Relaxed point defects in BaNi2Cu3 (Cmcm)

Each is one defect in a periodic cell, named by the atoms that it adds and removes. Nearby atoms may have rearranged, and its site needn't be the most stable one. Unless it was free, the lattice is the bulk crystal's, which may come from another functional.

Co in place of one Ni atom (Ba8CoCu24Ni15, net moment 4.1 μB), relaxed in r2SCAN:
48
Lattice="0 7.9438 -4.8976 0 7.9438 4.8976 10.1585 0 0" pbc="T T T"
Cu 2.075 6.044 -3.677
Cu 8.07 6.064 -3.674
Cu 5.099 8.533 -3.666
Ba 0.003 9.301 -3.674
Ni 3.041 7.945 -2.462
Ni 2.033 3.972 -2.449
Ni 8.115 3.972 -2.449
Ni 7.119 7.945 -2.448
Ba 5.083 2.624 -1.231
Cu 10.153 3.422 -1.227
Cu 2.991 5.852 -1.229
Cu 7.168 5.854 -1.226
Ba 10.157 6.597 -1.23
Cu 5.087 7.386 -1.226
Cu 2.081 9.827 -1.226
Cu 8.07 9.823 -1.224
Ba 5.082 10.578 -1.212
Cu 10.149 11.351 -1.218
Cu 3.011 13.76 -1.243
Cu 7.171 13.792 -1.224
Co 3.045 0 0
Ni 7.117 0 0
Ni 2.03 3.981 -0.001
Ni 8.118 3.974 -0.002
Ni 3.048 7.944 0
Ni 7.119 7.944 0
Ni 2.03 11.907 0.001
Ni 8.118 11.913 0.002
Cu 3.011 2.127 1.243
Cu 7.171 2.096 1.224
Cu 10.149 4.536 1.218
Ba 5.082 5.309 1.212
Cu 2.081 6.061 1.226
Cu 8.07 6.065 1.224
Cu 5.087 8.502 1.226
Ba 10.157 9.29 1.23
Cu 2.991 10.036 1.229
Cu 7.168 10.034 1.226
Cu 10.153 12.466 1.227
Ba 5.083 13.264 1.231
Ni 2.007 3.972 2.449
Ni 8.121 3.972 2.449
Ni 7.119 7.942 2.448
Ni 3.041 7.943 2.462
Ba 0.003 6.586 3.674
Cu 5.099 7.355 3.666
Cu 2.075 9.843 3.677
Cu 8.07 9.823 3.674
